Relaxed structures from a DFT study of the asymmetric 61.9° grain boundary (1 -5 5)/(-7 -1 1) (Σ17) in A15 Mo3Al

They can include metastable forms and reference structures, such as a clean host or a free molecule. Learned potentials proposed many of the starting structures, and made any amorphous part.

A form of the boundary (90 Al and 270 Mo atoms), relaxed in r2SCAN:
360
Lattice="6.9949 0 -0.0034 3.4975 24.9768 -0.0076 0.0622 -9.6185 31.418" pbc="T T T"
Al 1.749 12.488 0
Mo 7.007 1.23 0.125
Mo 6.106 17.482 0.061
Mo 7.012 3.685 0.372
Mo 2.624 9.924 0.357
Mo 7.833 19.933 0.378
Al 5.236 14.919 0.534
Mo 6.112 22.401 0.609
Mo 7.019 6.147 0.659
Mo 4.366 -0.11 0.873
Mo 4.374 12.35 0.862
Al 8.728 17.357 0.928
Mo 7.006 8.59 1.008
Mo 2.64 2.329 1.129
Al 5.211 19.815 1.218
Mo 4.399 4.783 1.371
Mo 2.61 14.783 1.386
Mo 6.98 11.019 1.484
Al 8.725 22.292 1.466
Al 1.746 -0.224 1.722
Mo 2.642 7.245 1.662
Mo 4.373 17.238 1.808
Al 5.274 2.225 1.986
Mo 7.013 13.45 1.999
Mo 4.377 9.68 2.07
Mo 9.564 19.698 2.122
Al 1.777 4.664 2.21
Mo 4.35 22.183 2.331
Al 5.263 7.114 2.531
Mo 6.978 15.876 2.505
Mo 6.129 -0.331 2.581
Mo 2.628 12.114 2.602
Mo 6.973 18.34 2.848
Mo 0.882 2.123 2.886
Al 1.752 9.55 2.947
Mo 6.186 4.559 3.081
Mo 6.979 20.822 3.06
Mo 4.363 14.557 3.158
Mo 6.991 23.319 3.324
Mo 7.906 6.971 3.374
Al 5.231 11.983 3.458
Mo 2.593 16.954 3.503
Mo 3.493 0.803 3.583
Mo 3.505 3.209 3.82
Mo 6.101 9.407 3.785
Mo 4.36 19.477 3.803
Al 8.766 14.389 4.044
Mo 3.524 5.632 4.053
Mo 9.588 21.982 4.052
Mo 0.909 -0.5 4.33
Mo 7.835 11.803 4.287
Mo 3.503 8.058 4.437
Al 5.28 16.838 4.538
Mo 6.083 1.91 4.622
Mo 0.978 4.298 4.859
Mo 3.486 10.477 4.893
Mo 6.167 14.177 4.892
Mo 8.537 19.437 4.889
Al 5.336 21.911 4.875
Al 5.187 -0.6 5.123
Mo 6.188 6.756 5.097
Mo 7.851 16.629 5.354
Al 1.81 1.889 5.508
Al 5.294 4.287 5.526
Mo 7.812 9.066 5.486
Mo 3.537 12.892 5.526
Mo 6.109 19.396 5.703
Al 3.221 17.831 5.809
Al 1.79 6.554 5.913
Mo 7.798 21.885 5.863
Mo 6.033 11.457 6.078
Mo 3.551 15.26 6.176
Mo 3.69 20.38 6.339
Mo 2.584 -0.623 6.354
Al 5.194 8.99 6.351
Mo 3.608 22.925 6.481
Mo 4.267 1.489 6.724
Mo 4.389 6.486 6.713
Al 8.691 11.284 6.699
Mo 8.042 13.877 6.722
Al 7 0.504 6.773
Mo 2.994 4.138 6.888
Mo 2.576 8.779 7.135
Mo 6.282 15.683 7.219
Mo 6.211 2.91 7.409
Mo 7.533 4.917 7.634
Mo 5.097 -1.237 7.696
Mo 5.281 13.242 7.698
Al 7.225 18.182 7.735
Mo 6.992 7.479 7.846
Mo 4.654 17.446 7.756
Mo 3.907 10.862 8.139
Mo 1.69 2.035 8.249
Mo 9.681 18.99 8.178
Mo 7.907 20.771 8.258
Al 2.495 6.444 8.429
Mo 8.95 16.231 8.365
Mo 2.592 -2.546 8.523
Mo 6.391 9.986 8.542
Al 4.502 8.184 8.745
Al 3.468 21.604 8.68
Mo 0.832 -0.809 8.981
Mo 5.111 5.416 8.978
Mo 7.9 11.811 9.037
Mo 2.756 13.475 8.975
Al 3.381 0.114 9.071
Mo 5.352 19.672 9.16
Mo 6.038 0.919 9.35
Al 7.132 14.354 9.399
Mo 4.453 15.166 9.502
Mo 4.307 2.666 9.594
Mo 1.867 8.913 9.642
Al 6.946 3.485 9.915
Mo 2.568 4.311 10.017
Mo 6.222 16.871 9.991
Mo 5.167 -1.869 10.063
Mo 5.322 12.358 10.21
Al 3.594 17.686 10.246
Mo 7.828 6.059 10.422
Mo 7.924 18.565 10.364
Mo 1.712 1.535 10.699
Al 3.503 6.889 10.741
Mo 6.161 7.782 10.739
Mo 9.647 20.263 10.77
Al 6.982 21.142 10.837
Mo 8.819 15.781 10.931
Mo 4.428 9.553 11.006
Mo 0.875 -2.966 11.108
Al 7.052 10.372 11.18
Mo 2.709 11.258 11.213
Mo 2.61 -1.259 11.379
Mo 5.236 4.954 11.424
Al 6.971 -0.407 11.581
Mo 7.948 12.957 11.638
Mo 4.34 0.451 11.745
Al 3.555 13.817 11.739
Mo 5.306 19.203 11.689
Mo 6.183 14.658 12
Mo 6.095 2.148 12.122
Mo 1.765 8.425 12.07
Al 3.482 3.008 12.264
Mo 4.437 16.361 12.391
Mo 5.243 -2.373 12.464
Mo 7.859 3.854 12.477
Al 7.052 17.219 12.58
Mo 5.304 11.873 12.673
Mo 2.616 5.562 12.847
Mo 9.66 18.078 12.766
Al 7 6.436 12.997
Mo 7.886 19.798 13.116
Mo 1.733 1.059 13.155
Mo 4.395 7.31 13.175
Al 3.524 20.645 13.322
Mo 6.151 9.037 13.44
Mo 8.809 15.26 13.388
Mo 2.639 -3.465 13.469
Al 3.532 9.907 13.567
Mo 7.919 10.76 13.746
Mo 0.878 -1.747 13.83
Mo 5.236 4.47 13.86
Al 3.49 -0.89 13.996
Mo 2.68 12.471 14.068
Mo 5.286 18.692 14.132
Mo 6.113 -0.04 14.186
Al 7.048 13.318 14.253
Mo 4.423 14.169 14.419
Mo 4.364 1.672 14.544
Mo 1.78 7.922 14.498
Al 6.991 2.52 14.735
Mo 6.167 15.873 14.806
Mo 5.258 -2.847 14.872
Mo 2.621 3.371 14.899
Al 3.538 16.73 14.986
Mo 5.292 11.366 15.121
Mo 7.873 5.09 15.242
Mo 7.905 17.589 15.17
Al 3.51 5.946 15.417
Mo 9.642 19.301 15.532
Mo 1.746 0.57 15.588
Mo 6.14 6.807 15.562
Al 7.018 20.164 15.7
Mo 8.793 14.781 15.828
Mo 0.898 -3.95 15.884
Mo 4.399 8.544 15.854
Al 7.029 9.405 15.999
Mo 2.635 -2.238 16.246
Mo 2.666 10.261 16.174
Mo 5.248 3.985 16.295
Al 7.002 -1.38 16.43
Mo 7.918 11.98 16.517
Mo 5.282 18.198 16.544
Mo 4.373 -0.522 16.61
Al 3.549 12.831 16.681
Mo 8.76 7.429 16.918
Mo 6.176 13.679 16.872
Mo 6.116 1.182 16.997
Al 3.492 2.033 17.162
Mo 4.426 15.391 17.23
Mo 5.253 -3.341 17.284
Mo 7.859 2.879 17.348
Al 7.049 16.241 17.42
Mo 5.304 10.881 17.556
Mo 9.661 17.098 17.586
Mo 2.62 4.591 17.67
Al 7.007 5.444 17.848
Mo 7.901 18.816 17.946
Mo 1.731 0.09 18.028
Mo 4.388 6.314 17.975
Al 7.015 -5.294 18.094
Mo 6.145 8.041 18.241
Mo 2.653 -4.447 18.3
Mo 8.807 14.292 18.261
Al 3.539 8.915 18.419
Mo 7.923 9.789 18.569
Mo 0.88 -2.727 18.65
Mo 5.235 3.477 18.743
Al 3.488 -1.868 18.836
Mo 2.681 11.497 18.939
Mo 6.102 -1.01 19.025
Mo 5.296 17.724 18.952
Al 7.058 12.343 19.152
Mo 8.774 6.926 19.346
Mo 4.445 13.203 19.293
Mo 4.357 0.693 19.415
Mo 5.234 -3.852 19.727
Al 6.984 1.534 19.676
Mo 6.199 14.9 19.671
Mo 2.592 2.394 19.778
Al 3.568 15.758 19.835
Mo 5.303 10.397 19.992
Mo 7.929 16.609 20.037
Mo 7.83 4.093 20.202
Al 3.487 4.979 20.235
Mo 9.664 18.317 20.307
Mo 6.112 5.798 20.409
Mo 1.72 -0.43 20.485
Al 3.557 -5.791 20.578
Mo 0.892 -4.912 20.645
Mo 4.379 7.569 20.676
Al 7.036 8.461 20.674
Mo 8.827 13.816 20.717
Mo 2.711 9.292 20.994
Mo 2.616 -3.214 21.052
Al 6.946 -2.335 21.17
Mo 5.217 2.993 21.206
Mo 4.317 -1.52 21.425
Mo 7.971 11.039 21.399
Mo 5.372 17.22 21.352
Al 3.594 11.866 21.501
Mo 8.673 6.438 21.774
Mo 6.232 12.685 21.822
Mo 6.086 0.185 21.914
Al 3.407 0.997 22.017
Mo 4.501 14.432 22.066
Mo 5.187 -4.321 22.256
Al 7.159 15.237 22.345
Mo 7.784 1.876 22.441
Mo 2.64 3.54 22.379
Mo 5.428 9.935 22.438
Mo 9.708 16.16 22.435
Al 7.072 -6.253 22.736
Al 6.038 7.167 22.671
Mo 4.148 5.365 22.874
Mo 7.948 17.897 22.892
Al 8.045 8.907 22.986
Mo 1.59 -0.88 23.051
Mo 2.632 -5.42 23.158
Mo 0.858 -3.639 23.238
Mo 8.849 13.316 23.167
Mo 6.632 4.489 23.276
Mo 3.548 7.872 23.569
Al 3.314 -2.831 23.681
Mo 5.885 -2.095 23.66
Mo 5.259 2.109 23.718
Mo 5.442 16.588 23.72
Mo 3.006 10.434 23.782
Mo 4.328 12.44 24.007
Mo 4.257 -0.332 24.197
Mo 7.963 6.572 24.28
Mo 7.545 11.212 24.528
Al 3.54 14.847 24.643
Mo 2.497 1.474 24.694
Al 1.848 4.067 24.717
Mo 6.15 8.865 24.703
Mo 6.272 13.862 24.692
Mo 6.931 -7.574 24.935
Mo 6.849 -5.029 25.077
Al 5.346 6.361 25.065
Mo 7.955 15.974 25.061
Mo 6.988 0.091 25.24
Mo 4.506 3.894 25.338
Al 8.75 8.796 25.503
Mo 2.741 -6.534 25.553
Al 7.319 -2.48 25.606
Mo 4.43 -4.045 25.713
Mo 7.002 2.459 25.89
Mo 2.728 6.285 25.93
Al 5.246 11.064 25.89
Al 8.73 13.462 25.908
Mo 2.688 -1.278 26.062
Mo 4.352 8.595 26.319
Al 5.353 15.951 26.293
Al 5.203 -6.56 26.54
Mo 2.003 -4.086 26.527
Mo 4.372 1.173 26.524
Mo 7.053 4.874 26.523
Mo 9.562 11.053 26.557
Mo 4.457 13.441 26.794
Al 5.259 -1.487 26.877
Mo 7.036 7.293 26.979
Mo 2.705 3.548 27.129
Mo 9.631 15.851 27.086
Mo 0.951 -6.631 27.364
Al 1.773 0.962 27.372
Mo 7.016 9.719 27.363
Mo 6.18 -4.126 27.613
Mo 4.438 5.944 27.631
Mo 7.034 12.142 27.595
Mo 7.047 14.548 27.832
Mo 7.947 -1.603 27.912
Al 5.308 3.368 27.958
Mo 2.633 8.38 28.042
Mo 3.548 -7.968 28.092
Mo 6.176 0.794 28.258
Mo 4.354 10.791 28.335
Mo 3.561 -5.471 28.356
Al 8.787 5.801 28.469
Mo 9.658 13.228 28.53
Mo 3.567 -2.989 28.568
Mo 7.911 3.237 28.813
Mo 4.41 15.682 28.834
Mo 3.561 -0.525 28.911
Al 5.276 8.237 28.885
Mo 6.189 -6.832 29.085
Al 8.762 10.687 29.206
Mo 0.975 -4.347 29.294
Mo 6.162 5.671 29.346
Mo 3.526 1.9 29.417
Al 5.265 13.126 29.43
Mo 6.167 -1.887 29.608
Al 8.793 15.575 29.693
Mo 7.898 8.106 29.754
Al 1.814 -6.941 29.95
Mo 3.559 4.332 29.932
Mo 7.929 0.568 30.03
Mo 6.141 10.568 30.045
Al 5.328 -4.464 30.198
Mo 7.899 13.022 30.287
Mo 3.533 6.761 30.408
Al 1.811 -2.006 30.488
Mo 6.173 15.461 30.542
Mo 6.165 3.001 30.554
Mo 4.427 -7.05 30.807
Mo 3.521 9.204 30.756
Al 5.303 0.432 30.882
Mo 2.706 -4.583 31.037
Mo 3.528 11.666 31.043
Mo 7.916 5.427 31.059
Mo 3.533 14.121 31.291
Mo 4.433 -2.131 31.355

A form of the boundary (90 Al and 270 Mo atoms), relaxed in r2SCAN:
360
Lattice="6.9949 0 0.0053 3.4975 24.9768 0.0154 0.1816 -9.4221 31.4682" pbc="T T T"
Mo 6.075 17.486 0.031
Mo 7.013 1.228 0.132
Mo 7.808 19.938 0.328
Mo 7.034 3.681 0.396
Mo 2.642 9.927 0.373
Al 5.217 14.918 0.513
Mo 6.089 22.407 0.6
Mo 7.047 6.145 0.686
Mo 4.367 -0.116 0.877
Mo 4.376 12.352 0.864
Al 8.702 17.359 0.907
Mo 7.03 8.591 1.03
Mo 2.656 2.324 1.148
Al 5.185 19.824 1.191
Mo 4.426 4.778 1.405
Mo 2.598 14.79 1.377
Mo 6.995 11.025 1.492
Al 8.702 22.293 1.456
Al 1.74 -0.225 1.733
Mo 2.668 7.243 1.684
Mo 4.348 17.235 1.771
Al 5.288 2.213 2.004
Mo 7.009 13.458 1.986
Mo 4.4 9.687 2.087
Mo 9.534 19.711 2.059
Al 1.799 4.657 2.245
Mo 4.33 22.183 2.326
Mo 6.949 15.877 2.463
Mo 6.124 -0.347 2.614
Al 5.294 7.116 2.555
Mo 2.637 12.128 2.606
Mo 6.907 18.328 2.791
Mo 0.897 2.111 2.908
Al 1.781 9.56 2.955
Mo 6.936 20.818 3.038
Mo 6.215 4.55 3.106
Mo 4.363 14.572 3.148
Mo 6.965 23.311 3.318
Mo 7.937 6.978 3.392
Al 5.243 12 3.461
Mo 2.582 16.973 3.496
Mo 3.51 0.781 3.608
Mo 6.138 9.425 3.789
Mo 4.286 19.482 3.766
Mo 3.527 3.198 3.85
Al 8.774 14.402 4.022
Mo 9.537 21.935 4.037
Mo 3.554 5.637 4.073
Mo 7.847 11.828 4.292
Mo 0.914 -0.532 4.359
Mo 3.534 8.075 4.447
Al 5.202 16.863 4.516
Mo 6.095 1.885 4.644
Al 8.552 19.369 4.636
Mo 1.009 4.3 4.889
Mo 3.503 10.509 4.911
Mo 6.185 14.212 4.88
Al 5.307 21.885 4.889
Mo 6.225 6.757 5.112
Al 5.172 -0.693 5.163
Mo 7.828 16.646 5.289
Al 1.83 1.875 5.526
Al 5.319 4.276 5.548
Mo 7.869 9.101 5.492
Mo 3.564 12.926 5.526
Mo 5.963 19.334 5.559
Al 1.826 6.578 5.924
Mo 7.802 21.638 5.918
Al 3.072 17.865 5.97
Mo 6.046 11.516 6.087
Mo 3.564 15.3 6.169
Al 5.269 9.03 6.32
Mo 3.433 20.412 6.314
Mo 2.634 -0.626 6.414
Mo 3.627 22.885 6.531
Mo 4.32 1.53 6.723
Mo 4.428 6.478 6.708
Al 8.702 11.335 6.716
Mo 8.1 13.976 6.713
Al 7.029 0.481 6.788
Mo 3.033 4.179 6.937
Mo 2.64 8.808 7.138
Mo 6.342 15.821 7.175
Mo 7.582 18.557 7.325
Mo 6.304 2.922 7.418
Mo 5.14 -1.205 7.737
Mo 7.515 5.012 7.65
Mo 5.351 13.357 7.675
Mo 4.861 17.672 7.716
Mo 7.08 7.573 7.874
Mo 3.939 10.985 8.179
Mo 1.734 2.066 8.26
Mo 9.017 16.455 8.326
Al 9.87 19.147 8.441
Mo 8.042 20.952 8.43
Al 2.54 6.486 8.459
Mo 2.681 -2.419 8.647
Mo 6.409 10.13 8.565
Mo 4.56 8.263 8.75
Al 3.606 21.675 8.751
Mo 0.9 -0.723 9.035
Mo 5.143 5.47 9.002
Mo 2.808 13.61 8.961
Al 3.464 0.204 9.114
Mo 8.002 11.929 9.07
Mo 5.522 19.776 9.232
Mo 6.107 0.995 9.385
Al 7.206 14.491 9.365
Mo 4.548 15.323 9.443
Mo 4.368 2.742 9.629
Mo 1.912 9.01 9.647
Al 7.004 3.556 9.942
Mo 6.338 17.037 9.904
Mo 2.612 4.374 10.047
Mo 5.267 -1.75 10.128
Mo 5.392 12.463 10.18
Al 3.716 17.774 10.266
Mo 8.028 18.707 10.36
Mo 7.861 6.133 10.451
Mo 1.784 1.628 10.737
Al 3.535 6.959 10.767
Mo 6.198 7.876 10.772
Mo 8.914 15.898 10.91
Mo 9.74 20.399 10.869
Al 7.078 21.272 10.933
Mo 4.476 9.652 11.033
Mo 0.971 -2.842 11.182
Al 7.105 10.475 11.205
Mo 2.768 11.363 11.23
Mo 2.693 -1.138 11.441
Mo 5.298 5.038 11.46
Al 7.054 -0.291 11.64
Mo 8.024 13.079 11.622
Al 3.64 13.936 11.709
Mo 5.404 19.31 11.731
Mo 4.416 0.56 11.801
Mo 6.265 14.775 11.976
Mo 1.831 8.536 12.091
Mo 6.165 2.252 12.168
Al 3.547 3.112 12.308
Mo 4.532 16.469 12.389
Mo 5.331 -2.249 12.524
Mo 7.921 3.953 12.52
Al 7.147 17.326 12.554
Mo 5.374 11.994 12.67
Mo 9.752 18.185 12.782
Mo 2.672 5.662 12.882
Al 7.065 6.543 13.03
Mo 1.809 1.169 13.209
Mo 4.46 7.416 13.202
Mo 7.982 19.902 13.153
Mo 8.894 15.372 13.372
Al 3.617 20.756 13.381
Mo 2.726 -3.35 13.522
Mo 6.227 9.147 13.478
Al 3.608 10.016 13.592
Mo 7.997 10.873 13.758
Mo 0.962 -1.632 13.89
Mo 5.304 4.574 13.906
Al 3.57 -0.775 14.06
Mo 2.763 12.585 14.063
Mo 5.377 18.792 14.149
Mo 6.191 0.074 14.246
Al 7.128 13.431 14.247
Mo 4.507 14.281 14.409
Mo 1.855 8.029 14.527
Mo 4.44 1.783 14.6
Al 7.066 2.628 14.791
Mo 6.25 15.983 14.798
Mo 5.339 -2.733 14.922
Mo 2.697 3.478 14.947
Al 3.617 16.834 14.991
Mo 5.374 11.48 15.128
Mo 7.985 17.693 15.169
Mo 7.948 5.198 15.279
Al 3.584 6.054 15.446
Mo 9.721 19.404 15.549
Mo 1.823 0.685 15.648
Mo 6.217 6.917 15.594
Al 3.6 -4.703 15.736
Mo 8.875 14.885 15.825
Mo 0.977 -3.834 15.923
Mo 4.481 8.654 15.879
Al 7.113 9.517 16.027
Mo 2.75 10.372 16.194
Mo 2.713 -2.122 16.304
Mo 5.323 4.091 16.345
Al 7.081 -1.263 16.482
Mo 8.001 12.093 16.526
Mo 5.359 18.303 16.551
Mo 4.448 -0.413 16.675
Al 3.632 12.942 16.682
Mo 8.843 7.541 16.946
Mo 6.258 13.788 16.873
Mo 6.191 1.29 17.064
Al 3.57 2.14 17.226
Mo 4.507 15.497 17.227
Mo 5.321 -3.221 17.324
Mo 7.935 2.986 17.41
Al 7.128 16.346 17.413
Mo 5.393 10.997 17.567
Mo 9.736 17.202 17.583
Mo 2.701 4.697 17.715
Al 7.09 5.555 17.881
Mo 4.471 6.424 17.995
Mo 7.972 18.921 17.95
Al 7.081 -5.185 18.092
Mo 1.804 0.199 18.101
Mo 2.716 -4.331 18.32
Mo 6.237 8.155 18.271
Mo 8.889 14.402 18.264
Al 3.632 9.028 18.443
Mo 8.026 9.909 18.591
Mo 0.946 -2.614 18.691
Mo 5.324 3.577 18.803
Al 3.551 -1.756 18.919
Mo 5.367 17.819 18.949
Mo 2.777 11.618 18.953
Mo 6.166 -0.898 19.084
Al 7.151 12.459 19.165
Mo 4.533 13.319 19.305
Mo 8.867 7.035 19.382
Mo 4.432 0.795 19.497
Mo 5.294 -3.739 19.742
Mo 6.281 15.011 19.672
Al 7.058 1.635 19.764
Al 3.644 15.861 19.833
Mo 2.674 2.492 19.851
Mo 5.399 10.533 20.012
Mo 8.005 16.709 20.032
Mo 7.93 4.208 20.243
Al 3.593 5.096 20.268
Mo 9.727 18.412 20.291
Mo 6.221 5.919 20.44
Al 3.62 -5.701 20.54
Mo 0.958 -4.828 20.603
Mo 1.784 -0.327 20.563
Mo 4.5 7.695 20.701
Al 7.163 8.612 20.706
Mo 8.914 13.943 20.735
Mo 2.837 9.438 21.021
Mo 2.67 -3.136 21.113
Al 6.982 -2.203 21.207
Mo 5.306 3.108 21.293
Mo 5.431 17.321 21.345
Mo 8.086 11.196 21.426
Al 3.694 12.015 21.531
Mo 4.36 -1.466 21.569
Mo 8.786 6.561 21.826
Mo 6.33 12.829 21.844
Mo 6.149 0.247 22.03
Al 3.491 1.079 22.108
Mo 4.591 14.576 22.088
Mo 5.176 -4.206 22.241
Mo 2.696 3.641 22.403
Al 7.234 15.367 22.359
Mo 9.798 16.294 22.438
Mo 7.89 1.961 22.512
Mo 5.555 10.101 22.471
Al 7.092 -6.105 22.721
Mo 6.138 7.308 22.723
Mo 8.017 17.989 22.826
Mo 4.289 5.441 22.908
Mo 2.656 -5.381 23.043
Al 0.828 -3.576 23.032
Al 8.158 9.085 23.013
Mo 1.681 -0.885 23.147
Mo 8.964 13.505 23.212
Mo 6.759 4.586 23.294
Mo 3.618 7.998 23.599
Mo 5.557 16.776 23.736
Mo 5.837 -2.101 23.757
Mo 5.347 2.214 23.798
Mo 3.183 10.558 23.822
Mo 3.116 -2.986 24.147
Mo 4.394 12.649 24.055
Mo 4.356 -0.25 24.298
Mo 8.058 6.762 24.335
Mo 7.665 11.392 24.535
Al 3.669 15.09 24.685
Mo 2.598 1.595 24.759
Al 1.995 4.236 24.757
Mo 6.27 9.093 24.764
Mo 6.377 14.041 24.75
Mo 7.071 -7.315 24.941
Mo 8.064 16.197 25.058
Mo 7.265 -4.841 25.158
Al 5.429 6.541 25.153
Mo 7.134 0.271 25.303
Mo 4.652 4.055 25.385
Al 7.626 -2.295 25.503
Al 8.871 8.993 25.549
Mo 2.896 -6.067 25.555
Mo 4.734 -3.763 25.913
Mo 7.133 2.645 25.947
Al 5.379 11.295 25.925
Al 8.868 13.696 25.947
Mo 2.829 6.47 25.98
Mo 2.87 -1.075 26.184
Al 5.526 16.264 26.31
Mo 4.473 8.813 26.361
Al 5.391 -6.314 26.583
Mo 4.513 1.359 26.593
Mo 7.195 5.062 26.562
Mo 9.689 11.271 26.584
Al 2.146 -3.799 26.837
Mo 4.603 13.685 26.829
Al 5.496 -1.292 26.957
Mo 7.164 7.495 27.026
Mo 9.784 16.103 27.114
Mo 2.851 3.742 27.181
Mo 1.161 -6.364 27.436
Mo 7.144 9.934 27.399
Al 1.924 1.169 27.451
Mo 7.171 12.372 27.623
Mo 6.412 -3.911 27.707
Mo 4.56 6.146 27.684
Mo 7.188 14.789 27.865
Mo 8.116 -1.402 27.977
Al 5.455 3.57 28.012
Mo 2.761 8.593 28.081
Mo 3.733 -7.74 28.155
Mo 6.335 0.999 28.325
Mo 3.762 -5.247 28.435
Mo 4.483 11.021 28.367
Al 8.917 6.01 28.518
Mo 9.801 13.46 28.565
Mo 3.791 -2.757 28.682
Mo 8.061 3.443 28.867
Al 5.404 8.455 28.917
Mo 4.574 15.918 28.859
Mo 3.749 -0.306 29.01
Mo 6.368 -6.612 29.147
Al 8.899 10.913 29.228
Mo 1.164 -4.14 29.414
Mo 6.298 5.884 29.386
Mo 3.689 2.113 29.487
Al 5.41 13.358 29.469
Mo 6.35 -1.665 29.701
Al 8.958 15.795 29.74
Mo 8.03 8.327 29.789
Al 1.996 -6.722 30.017
Mo 3.703 4.545 29.981
Mo 8.1 0.781 30.096
Mo 6.272 10.793 30.068
Al 5.513 -4.253 30.282
Mo 8.042 13.247 30.325
Mo 3.668 6.98 30.443
Al 1.996 -1.788 30.566
Mo 6.322 3.219 30.609
Mo 6.331 15.687 30.595
Mo 3.651 9.425 30.786
Mo 4.609 -6.836 30.873
Al 5.481 0.653 30.96
Mo 2.89 -4.367 31.145
Mo 8.056 5.644 31.1
Mo 3.663 11.89 31.077
Mo 3.685 14.342 31.341
Mo 4.623 -1.915 31.442
Al 1.93 3.066 31.468
